Crystal record: Ba3GeBr2 (Immm)

Ba3GeBr2 was modelled from Ba3SiCl2 (Immm; itself a constructed crystal) by replacing Cl by Br, then replacing Si by Ge.

VASP relaxed the cell in r2SCAN, with PBE PAW potentials (Ge_d, Br, Ba_sv_GW), a 520 eV cutoff, Gaussian smearing of 0.1 eV. That geometry also served for the hybrid HSE06 (VASP). A copy was also relaxed with PBEsol (VASP) and the machine-learned potential PET-OMat-S.

Computing times, on virtual CPUs of a shared Intel Xeon server
Method | k-points | One run
r2SCAN (VASP) | 8×8×8 | 4.4 min on 12 CPUs
PBEsol (VASP) | 8×8×8 | 3.2 min on 4 CPUs
TASK (VASP) | 8×8×8 | 7.4 min on 4 CPUs
HSE06 (VASP) | 8×8×8 | 87 min on 16 CPUs
PET-OMat-S | n/a | under 1 s on 1 CPU
One run is the wall time to compute the 6-atom cell from scratch, at fixed geometry with those k-points, plus any analysis of its bands, orbitals and charges, which differs between methods. HSE06 (VASP) takes its exact exchange from every second k-point along each axis.

The formation energy's elemental references include the Br2 molecule.

data_Ba3GeBr2
_symmetry_space_group_name_H-M 'Immm'
_symmetry_Int_Tables_number 71
_cell_length_a 4.862
_cell_length_b 6.706
_cell_length_c 14.535
_cell_angle_alpha 90
_cell_angle_beta 90
_cell_angle_gamma 90
loop_
_atom_site_label
_atom_site_fract_x
_atom_site_fract_y
_atom_site_fract_z
Ge1 0 0.5 0
Br1 0.5 0 0.17
Ba1 0 0 0
Ba2 0 0 0.3513

Ba has 4 Br at 3.37 to 3.59 and 2 Ge at 3.25 to 3.35 Å.

Method | Band gap (eV) | Formation energy (eV/atom) | Volume per atom (Å³) | Bulk modulus (GPa)
r2SCAN | 0.08 | −1.682 | 39.50 | n/a
HSE06 | 0.32 | n/a | n/a | n/a
PBEsol | 0.00 | −1.482 | 37.08 | n/a
PET-OMat-S | n/a | −1.450 | 40.70 | 19

The r2SCAN gap is so narrow that the bands may be crossed or inverted. TASK in the program VASP disagrees on the band gap, giving 0.69 eV.

At 0 K, PET-OMat-S finds no imaginary vibration in a supercell of 48 atoms.